Relaxed surfaces of Ti2NbTc (Fm-3m)

Miller indices refer to the conventional cell with roughly a = 6.3 Å. A slab's termination, or an adsorbate's site, needn't be the most stable one. Unless it was free, the lattice is the bulk crystal's, which may come from another functional.

A (110) slab (5 Nb, 5 Tc and 10 Ti atoms), relaxed in r2SCAN:
20
Lattice="4.4901 0 0 0 6.3499 0 0 0 23.7602" pbc="T T F"
Nb 0 0 7.29
Ti 2.245 1.551 7.499
Ti 2.245 4.799 7.499
Tc 0 3.175 7.717
Tc 2.245 0 9.622
Nb 2.245 3.175 9.592
Ti 0 1.542 9.661
Ti 0 4.808 9.661
Nb 0 0 11.88
Ti 2.245 1.586 11.88
Tc 0 3.175 11.88
Ti 2.245 4.764 11.88
Tc 2.245 0 14.139
Ti 0 1.542 14.099
Ti 0 4.808 14.099
Nb 2.245 3.175 14.168
Tc 0 3.175 16.043
Ti 2.245 1.551 16.261
Ti 2.245 4.799 16.261
Nb 0 0 16.47

A (311) slab (12 Nb, 12 Tc and 24 Ti atoms, net moment 2.3 μB), relaxed in r2SCAN:
48
Lattice="4.4901 0 0 0 14.892 0 0 0 26.2675" pbc="T T F"
Nb 0 2.591 7.32
Ti 2.245 4.884 8.07
Ti 0 12.61 8.139
Tc 2.245 2.221 8.539
Tc 0 9.847 8.72
Ti 0 6.966 8.92
Ti 2.245 14.453 8.953
Nb 2.245 11.54 9.17
Nb 0 4.175 9.293
Ti 2.245 8.936 9.829
Ti 0 1.373 9.853
Tc 2.245 6.187 10.209
Tc 0 13.584 10.324
Ti 2.245 3.447 10.748
Ti 0 10.946 10.814
Nb 0 8.23 11.14
Nb 2.245 0.687 11.269
Ti 0 5.515 11.66
Ti 2.245 12.867 11.738
Tc 0 2.753 12.208
Tc 2.245 10.201 12.242
Ti 2.245 7.496 12.628
Ti 0 14.882 12.659
Nb 2.245 4.757 13.057
Nb 0 12.166 13.211
Ti 2.245 2.04 13.609
Ti 0 9.427 13.639
Tc 0 6.721 14.025
Tc 2.245 14.17 14.06
Ti 0 4.055 14.529
Ti 2.245 11.408 14.608
Nb 0 1.343 14.998
Nb 2.245 8.692 15.128
Ti 2.245 5.976 15.454
Ti 0 13.476 15.52
Tc 2.245 3.338 15.944
Tc 0 10.736 16.058
Ti 2.245 0.657 16.415
Ti 0 7.986 16.439
Nb 2.245 12.748 16.974
Nb 0 5.382 17.098
Ti 0 2.469 17.315
Ti 2.245 9.957 17.348
Tc 2.245 7.076 17.547
Tc 0 14.701 17.728
Ti 2.245 4.312 18.129
Ti 0 12.039 18.197
Nb 2.245 14.331 18.947

A (310) slab (11 Nb, 11 Tc and 22 Ti atoms, net moment 1.1 μB), relaxed in r2SCAN:
44
Lattice="6.3499 0 0 0 10.0402 0 0 0 24.8202" pbc="T T F"
Ti 1.57 2.249 7.509
Ti 4.78 2.249 7.509
Nb 3.175 8.008 7.524
Tc 0 7.587 7.739
Nb 0 10.013 8.148
Ti 1.598 5.516 8.331
Ti 4.752 5.516 8.331
Tc 3.175 0.195 8.498
Tc 0 3.168 9.226
Nb 3.175 3.251 9.161
Ti 1.575 8.284 9.666
Ti 4.775 8.284 9.666
Ti 1.543 1.202 10.296
Ti 4.807 1.202 10.296
Tc 3.175 6.23 10.297
Nb 0 6.209 10.394
Ti 1.518 4.16 11.157
Ti 4.832 4.16 11.157
Tc 0 9.186 11.573
Nb 3.175 9.478 11.667
Nb 0 2.008 12.41
Tc 3.175 2.008 12.41
Ti 1.633 7.028 12.41
Ti 4.717 7.028 12.41
Nb 3.175 4.578 13.153
Tc 0 4.871 13.247
Ti 1.518 9.896 13.663
Ti 4.832 9.896 13.663
Nb 0 7.847 14.426
Ti 1.543 2.814 14.524
Ti 4.807 2.814 14.524
Tc 3.175 7.826 14.524
Ti 1.575 5.773 15.155
Ti 4.775 5.773 15.155
Tc 0 0.848 15.595
Nb 3.175 0.765 15.659
Tc 3.175 3.821 16.322
Ti 1.598 8.54 16.489
Ti 4.752 8.54 16.489
Nb 0 4.043 16.672
Tc 0 6.469 17.081
Ti 1.57 1.767 17.311
Ti 4.78 1.767 17.311
Nb 3.175 6.048 17.296

A (210) slab (16 Nb, 16 Tc and 32 Ti atoms, net moment 1.2 μB), relaxed in r2SCAN:
64
Lattice="6.3499 0 0 0 14.1989 0 0 0 26.1391" pbc="T T F"
Nb 0 0.677 7.646
Tc 3.175 0.157 7.903
Ti 1.637 4.889 8.175
Ti 4.713 4.889 8.175
Ti 1.522 12.17 8.322
Ti 4.828 12.17 8.322
Nb 3.175 2.599 8.553
Nb 0 9.966 8.714
Tc 0 2.785 8.891
Tc 3.175 10.026 9.053
Ti 1.653 7.939 9.445
Ti 4.697 7.939 9.445
Ti 1.608 0.668 9.777
Ti 4.742 0.668 9.777
Nb 0 5.739 9.929
Tc 3.175 5.647 10.022
Nb 3.175 12.642 10.315
Tc 0 12.73 10.317
Ti 1.611 3.587 10.828
Ti 4.739 3.587 10.828
Ti 1.547 10.564 11.038
Ti 4.803 10.564 11.038
Tc 0 8.516 11.593
Tc 3.175 1.475 11.731
Nb 3.175 8.446 11.669
Nb 0 1.498 11.79
Ti 1.512 6.435 12.212
Ti 4.838 6.435 12.212
Ti 1.535 13.404 12.43
Ti 4.815 13.404 12.43
Tc 0 4.346 12.947
Nb 3.175 4.394 12.912
Nb 0 11.225 13.228
Tc 3.175 11.273 13.192
Ti 1.64 2.215 13.709
Ti 4.71 2.215 13.709
Ti 1.663 9.183 13.927
Ti 4.687 9.183 13.927
Nb 3.175 14.121 14.349
Tc 0 14.144 14.409
Tc 3.175 7.102 14.546
Nb 0 7.173 14.47
Ti 1.628 5.055 15.101
Ti 4.722 5.055 15.101
Ti 1.564 12.032 15.311
Ti 4.786 12.032 15.311
Tc 3.175 2.889 15.823
Nb 0 2.976 15.824
Tc 0 9.972 16.118
Nb 3.175 9.88 16.211
Ti 1.567 0.752 16.362
Ti 4.783 0.752 16.362
Ti 1.522 7.68 16.694
Ti 4.828 7.68 16.694
Tc 0 5.593 17.086
Tc 3.175 12.834 17.248
Nb 3.175 5.653 17.425
Nb 0 13.019 17.587
Ti 1.653 3.449 17.817
Ti 4.697 3.449 17.817
Ti 1.538 10.73 17.965
Ti 4.812 10.73 17.965
Tc 0 1.263 18.236
Nb 3.175 0.743 18.494

A (331) slab (14 Nb, 14 Tc and 28 Ti atoms, net moment 3.4 μB), relaxed in r2SCAN:
56
Lattice="8.9802 0 0 2.245 9.7859 0 0 0 24.9774" pbc="T T F"
Nb 0.67 0.313 7.735
Ti 4.681 8.072 7.879
Ti 9.396 8.443 7.956
Tc 2.378 6.79 8.377
Tc 6.882 6.511 8.487
Nb 6.74 3.665 8.619
Ti 4.419 5.114 8.586
Ti 9.174 5.205 8.603
Nb 2.228 3.471 8.733
Ti 4.535 2.073 9.125
Ti 8.902 2.208 9.392
Tc 2.241 0.581 9.554
Tc 6.836 0.569 9.597
Ti 6.925 8.771 9.811
Ti 2.336 8.813 10.055
Nb 4.633 7.303 10.294
Nb 9.076 7.263 10.292
Ti 6.814 5.602 10.687
Ti 2.336 5.651 10.703
Tc 4.503 4.092 10.974
Tc 9.066 4.157 11.086
Ti 6.665 2.568 11.31
Nb 4.281 0.942 11.522
Ti 2.23 2.692 11.477
Nb 8.982 1.076 11.81
Ti 8.908 9.311 12.134
Ti 4.409 9.253 12.277
Tc 2.246 7.737 12.516
Tc 6.734 7.715 12.461
Ti 4.571 6.198 12.701
Ti 9.053 6.14 12.844
Nb 6.733 4.59 13.167
Ti 4.505 2.973 13.5
Nb 2.454 4.724 13.455
Ti 9.05 3.098 13.668
Tc 6.649 1.509 13.891
Tc 2.232 1.573 14.003
Ti 4.399 0.014 14.274
Ti 8.902 0.063 14.29
Nb 4.347 8.148 14.684
Nb 8.885 8.188 14.686
Ti 6.644 6.638 14.923
Ti 2.055 6.681 15.167
Tc 4.494 5.085 15.424
Tc 8.879 5.097 15.38
Ti 6.813 3.458 15.586
Ti 2.2 3.593 15.852
Nb 4.507 2.195 16.244
Ti 6.541 0.461 16.375
Ti 2.316 0.551 16.392
Nb 8.975 2.001 16.358
Tc 2.098 8.94 16.49
Tc 6.603 8.661 16.601
Ti 8.565 7.008 17.021
Ti 4.3 7.379 17.098
Nb 6.065 5.353 17.242
